Relaxed structures from a DFT study of these cases:
- trimethoxy(phenyl)silane adsorbed on amorphous Si3N4 with 4.3 NH2 and 4.3 NH per nm²
- the reaction N-H* + SiPh(OMe)3 → N-SiPh(OMe)2* + MeOH (SiPh(OMe)3 = trimethoxy(phenyl)silane) on amorphous Si3N4 with 4.3 NH2 and 4.3 NH per nm²

They can include metastable forms and reference structures, such as a clean host or a free molecule. Learned potentials proposed many of the starting structures, and made any amorphous part.

A slab (C9H42N46O3Si32), relaxed in r2SCAN+rVV10 with the first 39 atoms held:
132
Lattice="10.7284 0 0 0.5929 10.8538 0 0 0 32.5" pbc="T T F"
H 2.188 4.547 6
H 5.754 2.33 6.18
H 10.494 4.26 6.169
H 3.997 7.335 6.398
H 6.981 8.052 6.418
H 3.483 2.948 6.589
H 6.258 10.457 6.727
H 5.228 4.858 6.786
Si 1.007 4.578 6.898
H 1.956 8.568 7.009
H 10.335 1.802 7.178
N 3.734 6.919 7.282
Si 5.192 1.868 7.478
N 3.711 2.662 7.536
N 8.811 6.255 7.483
H 2.967 10.382 7.474
N 5.474 0.144 7.553
H 8.732 0.884 7.606
H 11.187 8.916 7.608
N 0.959 6.191 7.706
Si 7.428 7.49 7.714
N 8.138 0.096 7.828
Si 4.791 5.75 7.882
Si 2.231 7.385 7.867
N 10.335 8.554 8.019
N 1.193 3.546 8.276
Si 10.277 6.88 8.401
N 3.258 10.443 8.433
Si 10.619 2.415 8.501
N 6.178 6.616 8.522
Si 6.696 0.455 8.708
N 6.376 2.136 8.84
Si 2.89 3.427 8.774
Si 9.291 9.658 8.783
Si 8.696 4.95 8.914
N 7.897 8.588 8.904
N 9.094 3.269 8.985
N 3.942 4.813 9.137
N 2.371 7.853 9.543
Si 2.253 0.796 9.612
N 0.533 1.137 9.559
Si 3.475 9.261 9.637
Si 7.495 3.032 9.842
N 9.791 5.978 9.785
N 7.278 4.75 9.901
N 3.067 2.263 10
N 4.976 8.64 9.987
Si 6.624 8.933 10.007
Si 6.406 6.203 10.216
N 7.102 10.534 10.338
N 9.648 10.516 10.308
Si 3.921 5.073 10.828
N 3.393 10.562 10.813
Si 10.524 0.265 10.898
Si 2.003 7.064 11.113
N 6.937 7.642 11.146
N 4.997 6.271 11.225
N 2.304 5.332 11.293
Si 10.045 5.754 11.439
N 7.783 2.464 11.462
Si 8.429 10.304 11.495
Si 3.635 2.438 11.631
N 4.628 3.773 11.617
Si 4.793 7.944 11.627
N 0.957 9.675 11.618
N 10.511 4.111 11.772
N 0.412 7.038 11.764
N 3.084 8.01 12.141
N 4.719 1.248 12.229
N 10.467 1.353 12.268
Si 9.435 2.772 12.26
N 8.964 8.821 12.32
Si 4.338 10.7 12.272
Si 1.424 4.234 12.375
Si 10.638 8.553 12.411
Si 6.432 1.753 12.527
H 5.063 3.99 12.512
N 8.757 6.043 12.527
N 2.195 2.685 12.588
Si 7.893 7.493 12.567
N 5.23 9.284 12.684
Si 2.142 9.346 12.835
H 6.191 9.57 12.849
N 7.27 0.294 12.857
H 8.442 5.256 13.081
Si 1.256 1.374 13.265
N 2.921 10.811 13.333
H 7.482 0.005 13.803
N 6.223 2.851 13.819
N 9.082 3.251 13.897
N 0.858 8.78 13.875
N 1.291 4.835 14
N 6.995 7.425 14.008
H 7.022 3.405 14.092
H 1.066 5.818 14.087
H 9.852 3.778 14.303
H 6.212 8.004 14.265
H 8.746 2.543 14.538
H 5.715 2.494 14.621
H 2.065 4.602 14.607
H 0.96 8.084 14.6
H 7.278 6.811 14.754
N 0.892 1.593 14.929
H 10.813 2.125 15.209
H 3.301 7.643 15.179
H 9.866 10.238 15.307
H 4.34 9.861 15.353
H 0.963 0.741 15.466
H 8.723 8.963 15.76
O 7.413 0.063 15.852
C 4.114 7.801 15.881
H 3.283 1.959 15.95
C 4.712 9.053 15.976
C 9.07 9.972 16.004
O 5.187 1.236 16.213
H 4.129 5.764 16.562
C 4.586 6.743 16.647
Si 6.097 0.031 16.83
C 3.925 1.614 16.761
C 5.8 9.265 16.834
H 9.463 9.985 17.026
H 3.431 0.771 17.254
H 4.062 2.415 17.493
C 5.654 6.94 17.517
C 6.255 8.19 17.609
H 6.02 6.117 18.121
H 8.326 1.388 18.231
H 7.085 8.334 18.292
O 6.554 0.302 18.377
H 6.857 2.362 18.449
C 7.351 1.426 18.726
H 7.501 1.412 19.804

A slab (C9H42N46O3Si32), relaxed in r2SCAN+rVV10 with the first 39 atoms held:
132
Lattice="10.7284 0 0 0.5929 10.8538 0 0 0 32.5" pbc="T T F"
H 2.188 4.547 6
H 5.754 2.33 6.18
H 10.494 4.26 6.169
H 3.997 7.335 6.398
H 6.981 8.052 6.418
H 3.483 2.948 6.589
H 6.258 10.457 6.727
H 5.228 4.858 6.786
Si 1.007 4.578 6.898
H 1.956 8.568 7.009
H 10.335 1.802 7.178
N 3.734 6.919 7.282
Si 5.192 1.868 7.478
N 3.711 2.662 7.536
N 8.811 6.255 7.483
H 2.967 10.382 7.474
N 5.474 0.144 7.553
H 8.732 0.884 7.606
H 11.187 8.916 7.608
N 0.959 6.191 7.706
Si 7.428 7.49 7.714
N 8.138 0.096 7.828
Si 4.791 5.75 7.882
Si 2.231 7.385 7.867
N 10.335 8.554 8.019
N 1.193 3.546 8.276
Si 10.277 6.88 8.401
N 3.258 10.443 8.433
Si 10.619 2.415 8.501
N 6.178 6.616 8.522
Si 6.696 0.455 8.708
N 6.376 2.136 8.84
Si 2.89 3.427 8.774
Si 9.291 9.658 8.783
Si 8.696 4.95 8.914
N 7.897 8.588 8.904
N 9.094 3.269 8.985
N 3.942 4.813 9.137
N 2.371 7.853 9.543
Si 2.251 0.795 9.612
N 0.531 1.135 9.561
Si 3.475 9.262 9.638
Si 7.496 3.031 9.841
N 9.789 5.98 9.784
N 7.277 4.748 9.898
N 3.068 2.26 9.996
N 4.976 8.639 9.994
Si 6.627 8.929 10.01
Si 6.412 6.203 10.218
N 7.102 10.532 10.342
N 9.649 10.508 10.313
Si 3.924 5.078 10.828
N 3.392 10.561 10.813
Si 10.525 0.261 10.905
Si 1.996 7.066 11.114
N 6.958 7.635 11.138
N 5.004 6.273 11.236
N 2.307 5.336 11.296
Si 10.039 5.749 11.435
N 7.786 2.454 11.456
Si 8.429 10.3 11.501
Si 3.637 2.439 11.624
N 4.633 3.772 11.605
Si 4.78 7.947 11.63
N 0.951 9.669 11.627
N 10.513 4.11 11.766
N 0.405 7.035 11.766
N 3.078 8.009 12.144
N 4.714 1.248 12.236
N 10.472 1.352 12.274
Si 9.439 2.77 12.259
N 8.959 8.823 12.345
Si 4.327 10.7 12.279
Si 1.423 4.236 12.371
Si 10.635 8.548 12.424
Si 6.431 1.748 12.52
H 5.086 3.985 12.491
N 8.733 6.021 12.509
N 2.2 2.692 12.579
Si 7.9 7.487 12.571
N 5.225 9.282 12.697
Si 2.136 9.342 12.845
H 6.19 9.581 12.816
N 7.259 0.285 12.862
H 8.508 5.26 13.14
Si 1.267 1.386 13.271
N 2.91 10.81 13.332
H 7.526 0.035 13.805
N 6.236 2.86 13.802
N 9.078 3.259 13.884
N 0.86 8.767 13.884
N 1.28 4.826 13.999
H 7.049 3.381 14.103
H 0.988 5.791 14.087
N 7.065 7.45 14.071
H 6.265 8.041 14.245
H 9.835 3.804 14.29
H 8.783 2.551 14.545
H 6.909 6.529 14.456
H 5.636 2.602 14.575
H 2.088 4.661 14.586
H 0.979 8.06 14.595
N 0.956 1.652 14.935
H 0.301 2.357 15.235
H 5.416 10.805 15.265
H 0.848 0.806 15.477
H 8.742 9.028 15.612
H 10.03 10.242 15.578
H 3.551 1.122 15.676
O 7.523 0.112 15.867
C 4.41 0.575 16.062
C 9.102 9.95 16.073
O 5.38 1.527 16.516
H 6.135 4.033 16.699
H 7.469 6.118 16.727
C 7.205 3.986 16.868
C 7.953 5.159 16.878
H 4.681 10.786 16.886
Si 6.892 1.134 16.966
C 7.816 2.74 17.062
C 9.328 5.107 17.07
H 9.911 6.021 17.056
H 9.275 9.783 17.139
C 9.2 2.714 17.285
C 9.954 3.883 17.282
H 9.702 1.764 17.448
H 0.297 3.837 17.435
O 6.965 0.328 18.387
C 6.593 0.926 19.621
H 5.544 1.237 19.609
H 7.216 1.799 19.839
H 6.73 0.187 20.409

A slab (C9H42N46O3Si32), relaxed in r2SCAN+rVV10 with the first 39 atoms held:
132
Lattice="10.7284 0 0 0.5929 10.8538 0 0 0 32.5" pbc="T T F"
H 2.188 4.547 6
H 5.754 2.33 6.18
H 10.494 4.26 6.169
H 3.997 7.335 6.398
H 6.981 8.052 6.418
H 3.483 2.948 6.589
H 6.258 10.457 6.727
H 5.228 4.858 6.786
Si 1.007 4.578 6.898
H 1.956 8.568 7.009
H 10.335 1.802 7.178
N 3.734 6.919 7.282
Si 5.192 1.868 7.478
N 3.711 2.662 7.536
N 8.811 6.255 7.483
H 2.967 10.382 7.474
N 5.474 0.144 7.553
H 8.732 0.884 7.606
H 11.187 8.916 7.608
N 0.959 6.191 7.706
Si 7.428 7.49 7.714
N 8.138 0.096 7.828
Si 4.791 5.75 7.882
Si 2.231 7.385 7.867
N 10.335 8.554 8.019
N 1.193 3.546 8.276
Si 10.277 6.88 8.401
N 3.258 10.443 8.433
Si 10.619 2.415 8.501
N 6.178 6.616 8.522
Si 6.696 0.455 8.708
N 6.376 2.136 8.84
Si 2.89 3.427 8.774
Si 9.291 9.658 8.783
Si 8.696 4.95 8.914
N 7.897 8.588 8.904
N 9.094 3.269 8.985
N 3.942 4.813 9.137
N 2.371 7.853 9.543
Si 2.263 0.795 9.616
N 0.541 1.139 9.561
Si 3.486 9.26 9.628
Si 7.497 3.029 9.836
N 9.798 5.965 9.787
N 7.275 4.741 9.894
N 3.078 2.26 9.997
N 4.981 8.625 9.993
Si 6.639 8.919 10.04
Si 6.423 6.199 10.218
N 7.103 10.532 10.345
N 9.645 10.526 10.312
Si 3.916 5.093 10.823
N 3.429 10.558 10.807
Si 10.525 0.272 10.896
Si 1.966 7.063 11.099
N 7.025 7.594 11.11
N 5.01 6.28 11.246
N 2.291 5.34 11.273
Si 10.035 5.744 11.447
N 7.792 2.455 11.453
Si 8.428 10.343 11.509
Si 3.65 2.446 11.624
N 4.629 3.789 11.597
Si 4.711 7.943 11.609
N 0.965 9.685 11.608
N 10.522 4.11 11.807
N 0.384 7.05 11.759
N 3.039 7.993 12.132
N 4.742 1.27 12.246
N 10.478 1.355 12.27
Si 9.437 2.773 12.268
Si 4.382 10.704 12.262
Si 1.454 4.249 12.39
Si 10.642 8.574 12.417
N 8.968 8.866 12.362
Si 6.452 1.779 12.534
H 5.095 4.016 12.47
N 8.731 6.032 12.518
N 2.218 2.687 12.582
Si 7.922 7.518 12.551
N 5.259 9.275 12.589
Si 2.149 9.365 12.825
N 7.383 0.391 12.9
Si 1.266 1.388 13.239
H 8.571 5.326 13.228
N 2.949 10.826 13.316
H 5.81 9.125 13.428
H 7.834 10.665 13.715
N 6.207 2.896 13.806
N 9.023 3.213 13.902
N 0.873 8.797 13.871
N 1.543 4.924 13.968
N 7.07 7.695 14.05
H 6.941 3.494 14.153
H 1.104 5.814 14.152
H 3.616 6.53 14.271
H 6.364 7.017 14.313
H 8.603 2.463 14.441
H 5.41 2.802 14.412
H 9.859 3.508 14.398
H 1.005 8.09 14.581
H 1.429 4.282 14.741
H 7.669 7.858 14.85
N 0.791 1.77 14.855
H 10.632 1.366 15.123
H 3.51 8.829 15.182
H 4.425 0.718 15.323
C 3.991 6.738 15.266
H 6.15 10.208 15.445
H 1.482 1.483 15.543
H 4.555 4.705 15.643
C 3.919 8.024 15.789
C 5.26 0.307 15.901
H 6.103 0.998 15.855
C 4.522 5.713 16.042
H 1.231 9.992 16.206
C 4.36 8.308 17.088
O 2.913 10.78 17.103
C 1.618 10.191 17.208
O 4.91 0.125 17.264
C 4.988 5.976 17.326
H 0.359 0.034 17.723
Si 4.244 10.044 17.713
C 4.905 7.264 17.845
H 1.64 9.253 17.772
H 5.403 5.176 17.928
H 5.251 7.46 18.854
O 4.245 9.976 19.338
H 2.82 0.935 19.937
H 4.596 0.854 19.994
C 3.675 0.287 20.152
H 4.217 10.825 21.194

A slab (C9H42N46O3Si32), relaxed in r2SCAN+rVV10 with the first 39 atoms held:
132
Lattice="10.7284 0 0 0.5929 10.8538 0 0 0 32.5" pbc="T T F"
H 2.188 4.547 6
H 5.754 2.33 6.18
H 10.494 4.26 6.169
H 3.997 7.335 6.398
H 6.981 8.052 6.418
H 3.483 2.948 6.589
H 6.258 10.457 6.727
H 5.228 4.858 6.786
Si 1.007 4.578 6.898
H 1.956 8.568 7.009
H 10.335 1.802 7.178
N 3.734 6.919 7.282
Si 5.192 1.868 7.478
N 3.711 2.662 7.536
N 8.811 6.255 7.483
H 2.967 10.382 7.474
N 5.474 0.144 7.553
H 8.732 0.884 7.606
H 11.187 8.916 7.608
N 0.959 6.191 7.706
Si 7.428 7.49 7.714
N 8.138 0.096 7.828
Si 4.791 5.75 7.882
Si 2.231 7.385 7.867
N 10.335 8.554 8.019
N 1.193 3.546 8.276
Si 10.277 6.88 8.401
N 3.258 10.443 8.433
Si 10.619 2.415 8.501
N 6.178 6.616 8.522
Si 6.696 0.455 8.708
N 6.376 2.136 8.84
Si 2.89 3.427 8.774
Si 9.291 9.658 8.783
Si 8.696 4.95 8.914
N 7.897 8.588 8.904
N 9.094 3.269 8.985
N 3.942 4.813 9.137
N 2.371 7.853 9.543
Si 2.258 0.794 9.616
N 0.535 1.134 9.558
Si 3.488 9.259 9.624
Si 7.497 3.031 9.836
N 9.802 5.956 9.787
N 7.272 4.74 9.886
N 3.069 2.262 10.002
N 4.981 8.622 9.991
Si 6.64 8.919 10.038
Si 6.428 6.2 10.215
N 7.099 10.532 10.347
N 9.639 10.513 10.321
Si 3.921 5.097 10.824
N 3.425 10.555 10.805
Si 10.518 0.268 10.895
Si 1.96 7.071 11.096
N 7.04 7.591 11.093
N 5.016 6.282 11.247
N 2.297 5.35 11.279
N 7.79 2.469 11.457
Si 10.036 5.747 11.452
Si 8.419 10.335 11.523
Si 3.645 2.451 11.629
N 4.623 3.793 11.605
Si 4.707 7.943 11.608
N 0.962 9.689 11.617
N 11.104 7.064 11.74
N 10.53 4.117 11.84
N 3.038 7.985 12.142
N 4.738 1.274 12.247
N 10.478 1.356 12.263
Si 9.435 2.775 12.273
Si 4.383 10.707 12.253
Si 1.458 4.269 12.4
Si 10.639 8.573 12.424
N 8.957 8.863 12.393
Si 6.452 1.784 12.539
H 5.09 4.003 12.484
N 8.716 6.018 12.505
Si 7.913 7.506 12.546
N 2.214 2.697 12.594
N 5.261 9.279 12.575
Si 2.151 9.365 12.828
N 7.375 0.394 12.901
Si 1.263 1.389 13.225
H 8.625 5.359 13.269
N 2.949 10.829 13.312
H 5.798 9.113 13.421
N 6.2 2.922 13.801
H 7.863 10.725 13.761
N 9.026 3.17 13.922
N 0.886 8.782 13.872
N 1.488 5.036 13.96
H 2.067 5.864 14.013
N 6.98 7.61 14.003
H 7.001 3.428 14.155
H 6.374 6.819 14.192
H 8.654 2.365 14.419
H 9.875 3.439 14.413
H 5.539 2.67 14.521
H 1.032 8.021 14.521
H 1.692 4.419 14.734
N 0.769 1.764 14.847
H 7.533 7.788 14.833
H 4.459 0.338 15.105
H 10.71 1.198 15.15
H 1.52 1.597 15.508
H 10.529 6.549 15.523
H 5.438 9.57 15.704
H 10.167 8.986 15.85
C 5.534 10.641 15.913
O 6.313 0.174 15.964
C 9.689 6.912 16.108
C 9.477 8.275 16.293
H 8.947 4.93 16.466
H 7.889 2.453 16.603
C 8.791 5.989 16.637
H 4.437 0.018 16.856
H 9.64 2.385 16.909
O 8.705 0.564 16.963
C 8.358 8.737 17.001
Si 7.936 10.533 17.128
C 8.673 1.972 17.197
C 7.684 6.427 17.356
C 7.471 7.79 17.535
H 6.983 5.71 17.767
H 6.596 8.123 18.086
H 8.493 2.186 18.254
O 7.17 10.836 18.543
C 7.75 10.533 19.804
H 8.081 9.49 19.853
H 8.016 0.326 20.007
H 6.995 10.7 20.571

A slab (C9H42N46O3Si32), relaxed in r2SCAN+rVV10 with the first 39 atoms held:
132
Lattice="10.7284 0 0 0.5929 10.8538 0 0 0 32.5" pbc="T T F"
H 2.188 4.547 6
H 5.754 2.33 6.18
H 10.494 4.26 6.169
H 3.997 7.335 6.398
H 6.981 8.052 6.418
H 3.483 2.948 6.589
H 6.258 10.457 6.727
H 5.228 4.858 6.786
Si 1.007 4.578 6.898
H 1.956 8.568 7.009
H 10.335 1.802 7.178
N 3.734 6.919 7.282
Si 5.192 1.868 7.478
N 3.711 2.662 7.536
N 8.811 6.255 7.483
H 2.967 10.382 7.474
N 5.474 0.144 7.553
H 8.732 0.884 7.606
H 11.187 8.916 7.608
N 0.959 6.191 7.706
Si 7.428 7.49 7.714
N 8.138 0.096 7.828
Si 4.791 5.75 7.882
Si 2.231 7.385 7.867
N 10.335 8.554 8.019
N 1.193 3.546 8.276
Si 10.277 6.88 8.401
N 3.258 10.443 8.433
Si 10.619 2.415 8.501
N 6.178 6.616 8.522
Si 6.696 0.455 8.708
N 6.376 2.136 8.84
Si 2.89 3.427 8.774
Si 9.291 9.658 8.783
Si 8.696 4.95 8.914
N 7.897 8.588 8.904
N 9.094 3.269 8.985
N 3.942 4.813 9.137
N 2.371 7.853 9.543
Si 2.259 0.794 9.615
N 0.536 1.132 9.556
Si 3.487 9.259 9.629
Si 7.495 3.033 9.833
N 9.805 5.961 9.785
N 7.271 4.741 9.882
N 3.068 2.263 10.002
N 4.981 8.628 10.004
Si 6.642 8.916 10.041
Si 6.429 6.201 10.216
N 7.1 10.531 10.345
N 9.639 10.513 10.318
Si 3.922 5.096 10.826
N 3.419 10.557 10.81
Si 10.517 0.266 10.89
Si 1.965 7.066 11.105
N 7.046 7.589 11.094
N 5.016 6.283 11.244
N 2.295 5.345 11.277
Si 10.033 5.739 11.443
N 7.788 2.475 11.454
Si 8.417 10.335 11.519
Si 3.65 2.451 11.627
N 4.627 3.794 11.608
Si 4.712 7.939 11.618
N 0.959 9.682 11.612
N 10.532 4.113 11.824
N 11.108 7.049 11.77
N 3.039 7.993 12.143
N 4.743 1.271 12.232
N 10.477 1.357 12.256
Si 9.431 2.777 12.264
Si 4.386 10.711 12.253
Si 1.463 4.26 12.397
Si 10.633 8.574 12.423
N 8.956 8.863 12.386
Si 6.452 1.784 12.535
H 5.059 4.008 12.506
N 8.701 5.995 12.483
N 2.221 2.694 12.598
Si 7.922 7.497 12.552
N 5.271 9.283 12.578
Si 2.148 9.368 12.825
N 7.375 0.394 12.893
Si 1.26 1.388 13.219
H 8.629 5.347 13.259
N 2.95 10.83 13.318
H 5.748 9.136 13.455
N 6.194 2.905 13.811
H 7.902 10.746 13.77
N 9.024 3.192 13.908
N 0.868 8.811 13.878
N 1.563 4.96 13.979
N 7.108 7.572 14.049
H 6.975 3.463 14.127
H 1.073 5.835 14.11
H 8.586 2.431 14.417
H 9.871 3.435 14.413
H 6.52 6.845 14.426
H 5.626 2.563 14.574
H 0.991 8.115 14.6
H 1.352 4.321 14.735
H 7.275 8.314 14.708
N 0.727 1.754 14.832
H 3.19 7.087 14.871
H 10.584 1.29 15.059
H 4.13 9.354 15.178
H 9.708 9.636 15.378
H 1.403 1.489 15.534
C 3.936 7.271 15.637
H 3.524 2.031 15.707
C 4.482 8.539 15.805
O 7.79 10.239 15.774
O 5.048 0.695 15.922
C 8.993 9.596 16.202
H 3.977 5.223 16.259
H 3.041 0.473 16.415
C 3.824 1.237 16.395
C 4.393 6.212 16.413
H 8.81 8.547 16.457
C 5.507 8.768 16.735
Si 6.441 10.36 16.702
H 9.412 10.104 17.076
H 3.939 1.657 17.4
C 5.384 6.426 17.367
C 5.938 7.691 17.524
H 7.443 1.508 17.64
H 5.736 5.603 17.98
O 6.837 10.748 18.237
H 6.719 7.843 18.262
C 7.04 1.034 18.541
H 6.435 1.768 19.079
H 7.87 0.729 19.18

A slab (C9H42N46O3Si32), relaxed in r2SCAN+rVV10 with the first 39 atoms held:
132
Lattice="10.7284 0 0 0.5929 10.8538 0 0 0 32.5" pbc="T T F"
H 2.188 4.547 6
H 5.754 2.33 6.18
H 10.494 4.26 6.169
H 3.997 7.335 6.398
H 6.981 8.052 6.418
H 3.483 2.948 6.589
H 6.258 10.457 6.727
H 5.228 4.858 6.786
Si 1.007 4.578 6.898
H 1.956 8.568 7.009
H 10.335 1.802 7.178
N 3.734 6.919 7.282
Si 5.192 1.868 7.478
N 3.711 2.662 7.536
N 8.811 6.255 7.483
H 2.967 10.382 7.474
N 5.474 0.144 7.553
H 8.732 0.884 7.606
H 11.187 8.916 7.608
N 0.959 6.191 7.706
Si 7.428 7.49 7.714
N 8.138 0.096 7.828
Si 4.791 5.75 7.882
Si 2.231 7.385 7.867
N 10.335 8.554 8.019
N 1.193 3.546 8.276
Si 10.277 6.88 8.401
N 3.258 10.443 8.433
Si 10.619 2.415 8.501
N 6.178 6.616 8.522
Si 6.696 0.455 8.708
N 6.376 2.136 8.84
Si 2.89 3.427 8.774
Si 9.291 9.658 8.783
Si 8.696 4.95 8.914
N 7.897 8.588 8.904
N 9.094 3.269 8.985
N 3.942 4.813 9.137
N 2.371 7.853 9.543
Si 2.252 0.795 9.612
N 0.533 1.138 9.562
Si 3.473 9.262 9.639
Si 7.497 3.031 9.843
N 9.788 5.978 9.785
N 7.279 4.75 9.903
N 3.072 2.259 9.993
N 4.976 8.642 9.991
Si 6.625 8.932 10.009
Si 6.408 6.204 10.218
N 7.101 10.533 10.342
N 9.65 10.514 10.307
Si 3.924 5.074 10.827
N 3.391 10.562 10.814
Si 10.526 0.261 10.901
Si 2.002 7.064 11.113
N 6.941 7.643 11.148
N 5 6.272 11.23
N 2.308 5.332 11.295
Si 10.04 5.754 11.439
N 7.787 2.458 11.458
Si 8.431 10.297 11.494
Si 3.638 2.437 11.621
N 4.636 3.769 11.604
Si 4.787 7.946 11.628
N 0.958 9.673 11.624
N 10.508 4.114 11.778
N 0.41 7.034 11.756
N 3.082 8.011 12.14
N 4.716 1.245 12.23
N 10.466 1.35 12.271
Si 9.436 2.771 12.265
N 8.971 8.818 12.317
Si 4.327 10.699 12.278
Si 1.424 4.232 12.37
Si 10.643 8.546 12.413
Si 6.431 1.744 12.517
H 5.093 3.983 12.488
N 8.754 6.043 12.535
N 2.2 2.687 12.573
Si 7.896 7.499 12.573
N 5.222 9.282 12.699
Si 2.138 9.342 12.848
H 6.185 9.581 12.843
N 7.243 0.267 12.861
H 8.43 5.255 13.084
Si 1.25 1.381 13.264
N 2.911 10.816 13.338
H 7.672 0.135 13.768
N 6.231 2.849 13.802
N 9.069 3.216 13.9
N 0.863 8.756 13.873
N 1.291 4.832 14.002
N 7.029 7.476 14.043
H 7.054 3.342 14.131
H 0.95 5.784 14.067
H 6.174 7.978 14.218
H 9.795 3.804 14.299
H 8.867 2.457 14.545
H 2.145 4.756 14.541
H 5.608 2.588 14.554
H 0.978 8.057 14.592
H 7.184 6.718 14.689
N 0.816 1.616 14.91
H 0.527 2.543 15.188
H 6.187 10.428 15.329
H 4.022 0.385 15.395
H 10.344 10.448 15.437
H 8.857 9.473 15.509
H 1.513 1.267 15.553
O 8.041 0.655 15.828
C 4.905 0.122 15.979
C 9.403 10.305 15.965
O 5.504 1.323 16.47
H 5.52 3.942 16.82
H 5.2 10.328 16.809
Si 7.075 1.371 16.92
H 6.208 6.31 16.936
C 7.514 3.165 17.047
C 6.568 4.192 16.951
C 6.954 5.526 17.007
H 9.589 10.085 17.017
C 8.86 3.52 17.209
C 8.297 5.859 17.153
H 8.597 6.901 17.186
H 9.614 2.74 17.276
C 9.252 4.852 17.256
H 10.3 5.105 17.368
O 7.321 0.559 18.319
H 5.556 0.871 19.379
C 6.641 0.911 19.515
H 6.916 1.919 19.84
H 6.927 0.2 20.289

A slab (H28N46Si31), relaxed in r2SCAN+rVV10 with the first 39 atoms held:
105
Lattice="10.7284 0 0 0.5929 10.8538 0 0 0 32.5" pbc="T T F"
H 2.188 4.547 6
H 5.754 2.33 6.18
H 10.494 4.26 6.169
H 3.997 7.335 6.398
H 6.981 8.052 6.418
H 3.483 2.948 6.589
H 6.258 10.457 6.727
H 5.228 4.858 6.786
Si 1.007 4.578 6.898
H 1.956 8.568 7.009
H 10.335 1.802 7.178
N 3.734 6.919 7.282
Si 5.192 1.868 7.478
N 3.711 2.662 7.536
N 8.811 6.255 7.483
H 2.967 10.382 7.474
N 5.474 0.144 7.553
H 8.732 0.884 7.606
H 11.187 8.916 7.608
N 0.959 6.191 7.706
Si 7.428 7.49 7.714
N 8.138 0.096 7.828
Si 4.791 5.75 7.882
Si 2.231 7.385 7.867
N 10.335 8.554 8.019
N 1.193 3.546 8.276
Si 10.277 6.88 8.401
N 3.258 10.443 8.433
Si 10.619 2.415 8.501
N 6.178 6.616 8.522
Si 6.696 0.455 8.708
N 6.376 2.136 8.84
Si 2.89 3.427 8.774
Si 9.291 9.658 8.783
Si 8.696 4.95 8.914
N 7.897 8.588 8.904
N 9.094 3.269 8.985
N 3.942 4.813 9.137
N 2.371 7.853 9.543
Si 2.254 0.796 9.613
N 0.534 1.144 9.568
Si 3.473 9.263 9.638
Si 7.493 3.032 9.843
N 9.798 5.963 9.787
N 7.274 4.749 9.897
N 3.076 2.261 9.993
N 4.974 8.64 9.991
Si 6.623 8.931 10.008
Si 6.408 6.203 10.219
N 7.101 10.533 10.341
N 9.649 10.519 10.303
Si 3.919 5.082 10.822
N 3.396 10.564 10.811
Si 10.521 0.268 10.902
Si 1.998 7.078 11.108
N 6.938 7.642 11.147
N 4.998 6.273 11.229
N 2.308 5.347 11.291
N 7.772 2.462 11.466
Si 10.057 5.752 11.45
Si 8.433 10.295 11.488
Si 3.64 2.435 11.619
N 4.634 3.775 11.605
Si 4.783 7.948 11.631
N 0.958 9.686 11.624
N 0.407 7.057 11.728
N 10.533 4.111 11.819
N 3.077 8.016 12.146
N 4.718 1.244 12.229
N 10.446 1.353 12.28
Si 9.423 2.789 12.273
N 8.965 8.823 12.316
Si 4.322 10.699 12.281
Si 1.459 4.263 12.398
Si 10.64 8.553 12.407
Si 6.426 1.74 12.527
H 5.056 4.039 12.487
N 8.75 6.039 12.513
N 2.207 2.683 12.572
Si 7.897 7.491 12.562
N 5.222 9.285 12.695
H 6.185 9.578 12.831
N 7.268 0.281 12.859
Si 2.129 9.351 12.856
H 8.524 5.28 13.149
Si 1.242 1.398 13.231
N 2.904 10.83 13.331
H 8.177 10.852 13.772
N 6.222 2.744 13.895
N 8.99 3.273 13.883
N 1.481 5.021 13.949
N 0.846 8.767 13.874
H 2.058 5.845 14.046
N 6.976 7.409 14.002
H 6.809 3.539 14.093
H 6.243 8.059 14.238
H 5.332 2.76 14.365
H 9.812 3.572 14.398
H 8.488 2.603 14.451
H 0.946 8.03 14.558
N 0.765 1.851 14.831
H 1.557 4.421 14.756
H 7.434 7.044 14.823
H 10.668 1.369 15.165
H 1.503 1.698 15.509
